Relaxed structures: F-43m GaAs(111)B on P-3m1 ZrSe2(0001)

4 cells of GaAs(111)B on 4 of ZrSe2(0001), with [1-10] along [11-20]; the film is strained by −5.0% and −5.0% in the plane and +2.5% along its normal. The learned potential PET-MAD placed the film on the substrate, for up to three pairs of terminations. DFT then relaxed up to 6 Å on each side of the interface, with the rest of the substrate held and the rest of the film rigid, and the same atoms of each slab alone.

The interface (28 As, 28 Ga, 32 Se and 16 Zr atoms), relaxed in r2SCAN+rVV10:
104
Lattice="7.5918 0 0 -3.7959 6.5747 0 0 0 60.48" pbc="T T F"
Se 1.899 1.095 7.382
Se 5.695 1.095 7.382
Se 0.001 4.383 7.382
Se 3.797 4.383 7.382
Zr 1.893 3.279 8.944
Zr 5.689 3.279 8.944
Zr -0.005 6.566 8.944
Zr 3.791 6.566 8.944
Se -0.002 2.193 10.502
Se 3.794 2.193 10.502
Se -1.899 5.48 10.502
Se 1.897 5.48 10.502
Se 1.898 1.096 13.52
Se 5.694 1.096 13.52
Se 0 4.383 13.52
Se 3.796 4.383 13.52
Zr 0 0 15.088
Zr 3.796 0 15.088
Zr -1.898 3.287 15.088
Zr 1.898 3.287 15.088
Se 0 2.192 16.655
Se 3.796 2.192 16.655
Se -1.898 5.479 16.655
Se 1.898 5.479 16.655
Se 1.898 1.096 19.713
Se 5.694 1.096 19.713
Se 0 4.383 19.713
Se 3.796 4.383 19.713
Zr 0 0 21.28
Zr 3.796 0 21.28
Zr -1.898 3.287 21.28
Zr 1.898 3.287 21.28
Se 0 2.192 22.848
Se 3.796 2.192 22.848
Se -1.898 5.479 22.848
Se 1.898 5.479 22.848
Se 0.011 5.494 25.949
Se 1.913 2.207 26.04
Se 5.698 2.204 26.037
Se 3.805 5.487 26.035
Zr -1.838 4.426 27.549
Zr 3.804 1.044 27.559
Zr 0.01 1.108 27.595
Zr 1.852 4.427 27.552
Se 3.805 3.308 29.099
Se 1.917 0.007 29.168
Se 5.691 0.009 29.166
Se 0.008 3.319 29.161
Ga 3.819 3.397 31.517
As 0.029 1.212 32.415
As 3.822 1.294 32.867
As -1.944 4.46 32.853
As 1.993 4.461 32.851
Ga 1.789 0.195 33.635
Ga 5.853 0.197 33.633
Ga 0.022 3.253 33.631
Ga 3.818 3.411 34.121
As 1.925 0.122 36.143
As 5.724 0.122 36.141
As 0.029 3.408 36.14
As 3.824 3.41 36.424
Ga 1.925 2.314 37.122
Ga 5.721 2.314 37.122
Ga 0.027 5.602 37.122
Ga 3.823 5.602 37.122
As 1.925 2.314 39.559
As 5.721 2.314 39.559
As 0.027 5.602 39.559
As 3.823 5.602 39.559
Ga 0.027 1.219 40.465
Ga 3.823 1.219 40.465
Ga -1.871 4.506 40.465
Ga 1.925 4.506 40.465
As 0.027 1.218 42.903
As 3.823 1.218 42.903
As -1.871 4.506 42.903
As 1.925 4.506 42.903
Ga 1.925 0.123 43.809
Ga 5.721 0.123 43.809
Ga 0.027 3.41 43.809
Ga 3.823 3.41 43.809
As 1.925 0.123 46.246
As 5.721 0.123 46.246
As 0.027 3.41 46.246
As 3.823 3.41 46.246
Ga 1.925 2.314 47.152
Ga 5.721 2.314 47.152
Ga 0.027 5.602 47.152
Ga 3.823 5.602 47.152
As 1.927 2.313 49.61
As 5.722 2.302 49.566
As 0.04 5.608 49.566
As 3.817 5.609 49.566
Ga -1.867 4.506 50.433
Ga 0.016 1.212 50.534
Ga 3.837 1.211 50.533
Ga 1.929 4.52 50.531
As -1.87 4.502 52.912
As -0.296 1.031 53.002
As 4.143 1.029 53
As 1.924 4.876 52.998
Ga 1.924 0.295 53.113
Ga 0.182 3.316 53.112
Ga 3.669 3.321 53.109

The strained slab of F-43m GaAs(111)B alone (28 As and 28 Ga atoms), relaxed in r2SCAN+rVV10:
56
Lattice="7.5918 0 0 -3.7959 6.5747 0 0 0 35.84" pbc="T T F"
Ga 3.817 5.616 7.145
As 3.825 1.227 8.211
As 0.029 1.14 8.491
As -1.949 4.56 8.477
As 2.002 4.559 8.489
Ga 0.023 3.423 9.139
Ga 2.049 0.205 9.43
Ga 5.592 0.207 9.429
Ga 3.821 3.276 9.429
As 0.03 3.418 11.704
As 1.932 0.132 11.848
As 5.722 0.132 11.848
As 3.827 3.415 11.848
Ga 1.928 2.323 12.724
Ga 5.723 2.323 12.724
Ga 0.03 5.611 12.724
Ga 3.826 5.611 12.724
As 1.928 2.323 15.161
As 5.724 2.323 15.161
As 0.03 5.61 15.161
As 3.826 5.61 15.161
Ga 0.03 1.228 16.067
Ga 3.825 1.228 16.067
Ga -1.868 4.515 16.067
Ga 1.928 4.515 16.067
As 0.03 1.227 18.504
As 3.826 1.227 18.504
As -1.868 4.515 18.504
As 1.928 4.515 18.504
Ga 1.928 0.132 19.41
Ga 5.723 0.132 19.41
Ga 0.03 3.419 19.41
Ga 3.825 3.419 19.41
As 1.928 0.132 21.848
As 5.724 0.132 21.848
As 0.03 3.419 21.848
As 3.826 3.419 21.848
Ga 1.928 2.323 22.754
Ga 5.723 2.323 22.754
Ga 0.03 5.611 22.754
Ga 3.826 5.611 22.754
As 1.929 2.322 25.212
As 5.724 2.311 25.168
As 0.043 5.617 25.168
As 3.819 5.617 25.168
Ga -1.865 4.515 26.035
Ga 0.018 1.22 26.136
Ga 3.839 1.22 26.135
Ga 1.932 4.529 26.133
As -1.867 4.511 28.514
As -0.294 1.04 28.604
As 4.146 1.038 28.602
As 1.926 4.885 28.599
Ga 1.926 0.304 28.714
Ga 0.185 3.325 28.714
Ga 3.672 3.33 28.71

The interface (28 As, 28 Ga, 32 Se and 16 Zr atoms), relaxed in r2SCAN+rVV10:
104
Lattice="7.5918 0 0 -3.7959 6.5747 0 0 0 61.44" pbc="T T F"
Se 1.899 1.095 6.784
Se 5.695 1.095 6.784
Se 0.001 4.383 6.784
Se 3.797 4.383 6.784
Zr 1.893 3.279 8.347
Zr 5.689 3.279 8.347
Zr -0.005 6.566 8.347
Zr 3.791 6.566 8.347
Se -0.002 2.193 9.904
Se 3.794 2.193 9.904
Se -1.899 5.48 9.904
Se 1.897 5.48 9.904
Se 1.898 1.096 12.923
Se 5.694 1.096 12.923
Se 0 4.383 12.923
Se 3.796 4.383 12.923
Zr 0 0 14.49
Zr 3.796 0 14.49
Zr -1.898 3.287 14.49
Zr 1.898 3.287 14.49
Se 0 2.192 16.058
Se 3.796 2.192 16.058
Se -1.898 5.479 16.058
Se 1.898 5.479 16.058
Se 1.898 1.096 19.115
Se 5.694 1.096 19.115
Se 0 4.383 19.115
Se 3.796 4.383 19.115
Zr 0 0 20.683
Zr 3.796 0 20.683
Zr -1.898 3.287 20.683
Zr 1.898 3.287 20.683
Se 0 2.192 22.25
Se 3.796 2.192 22.25
Se -1.898 5.479 22.25
Se 1.898 5.479 22.25
Se 1.901 1.127 25.261
Se 5.691 1.127 25.262
Se 0 4.419 25.262
Se 3.796 4.415 25.262
Zr 0 0.036 26.821
Zr 3.796 0.032 26.834
Zr -1.895 3.318 26.823
Zr 1.894 3.318 26.822
Se 0 2.225 28.388
Se 3.795 2.227 28.395
Se -1.9 5.512 28.393
Se 1.901 5.512 28.393
As 0.001 0.004 31.53
As 1.978 3.427 31.532
As 5.611 3.429 31.532
Ga 1.538 1.398 32.686
Ga 6.057 1.401 32.684
Ga -0.002 4.061 32.682
Ga 3.795 4.479 32.704
As 1.919 1.183 35.093
As 5.665 1.183 35.092
As -0.003 4.517 35.089
As 3.793 4.485 35.122
Ga -0.003 2.295 35.986
Ga 3.795 2.307 36.016
Ga -1.911 5.572 36.017
Ga 1.91 5.573 36.016
As -0.005 2.296 38.448
As 3.791 2.296 38.448
As -1.903 5.583 38.448
As 1.893 5.583 38.448
Ga -0.005 0.104 39.354
Ga 3.79 0.104 39.354
Ga -1.903 3.391 39.354
Ga 1.892 3.391 39.354
As -0.005 0.104 41.791
As 3.791 0.104 41.791
As -1.903 3.391 41.791
As 1.893 3.391 41.791
Ga 1.893 1.2 42.697
Ga 5.688 1.2 42.697
Ga -0.005 4.487 42.697
Ga 3.79 4.487 42.697
As 1.893 1.2 45.134
As 5.689 1.2 45.134
As -0.005 4.487 45.134
As 3.791 4.487 45.134
Ga -0.006 2.296 46.04
Ga 3.79 2.296 46.04
Ga -1.903 5.583 46.04
Ga 1.892 5.583 46.04
As -0.005 2.296 48.478
As 3.791 2.296 48.478
As -1.903 5.583 48.478
As 1.893 5.583 48.478
Ga 1.892 3.392 49.087
Ga 0.017 0.091 49.482
Ga 3.768 0.09 49.483
Ga -1.904 3.418 49.482
As 1.892 3.381 51.35
As 0.099 0.035 52.044
As 3.676 0.034 52.045
As -1.903 3.52 52.045
Ga 5.684 1.197 52.267
Ga 1.889 1.547 52.876
Ga 0.308 4.305 52.876
Ga 3.482 4.303 52.871
As 1.894 3.385 54.639

The strained slab of F-43m GaAs(111)B alone (28 As and 28 Ga atoms), relaxed in r2SCAN+rVV10:
56
Lattice="7.5918 0 0 -3.7959 6.5747 0 0 0 38.4" pbc="T T F"
As -0.001 0.014 7.658
As -1.983 3.44 7.659
As 1.978 3.437 7.659
Ga 1.538 1.408 8.816
Ga 6.055 1.412 8.813
Ga -0.002 4.069 8.811
Ga 3.796 4.489 8.841
As 1.918 1.191 11.226
As 5.665 1.19 11.225
As -0.004 4.523 11.222
As 3.792 4.493 11.259
Ga -0.003 2.302 12.12
Ga 3.795 2.314 12.151
Ga -1.911 5.58 12.152
Ga 1.909 5.579 12.15
As -0.007 2.305 14.584
As 3.789 2.305 14.584
As -1.905 5.593 14.584
As 1.891 5.593 14.584
Ga -0.007 0.114 15.49
Ga 3.789 0.114 15.49
Ga -1.905 3.401 15.49
Ga 1.891 3.401 15.49
As -0.007 0.114 17.927
As 3.789 0.114 17.927
As -1.905 3.401 17.927
As 1.891 3.401 17.927
Ga 1.891 1.21 18.833
Ga 5.687 1.21 18.833
Ga -0.007 4.497 18.833
Ga 3.789 4.497 18.833
As 1.891 1.21 21.271
As 5.687 1.21 21.271
As -0.007 4.497 21.271
As 3.789 4.497 21.271
Ga -0.007 2.305 22.176
Ga 3.789 2.305 22.176
Ga -1.905 5.593 22.176
Ga 1.891 5.593 22.176
As -0.007 2.305 24.614
As 3.789 2.305 24.614
As -1.905 5.593 24.614
As 1.891 5.593 24.614
Ga 1.891 3.402 25.223
Ga 0.015 0.101 25.618
Ga 3.766 0.1 25.62
Ga -1.905 3.427 25.618
As 1.891 3.391 27.486
As 0.097 0.044 28.18
As 3.674 0.044 28.181
As -1.904 3.53 28.181
Ga 5.682 1.207 28.403
Ga 1.888 1.557 29.012
Ga 0.306 4.315 29.012
Ga 3.481 4.312 29.007
As 1.892 3.395 30.775
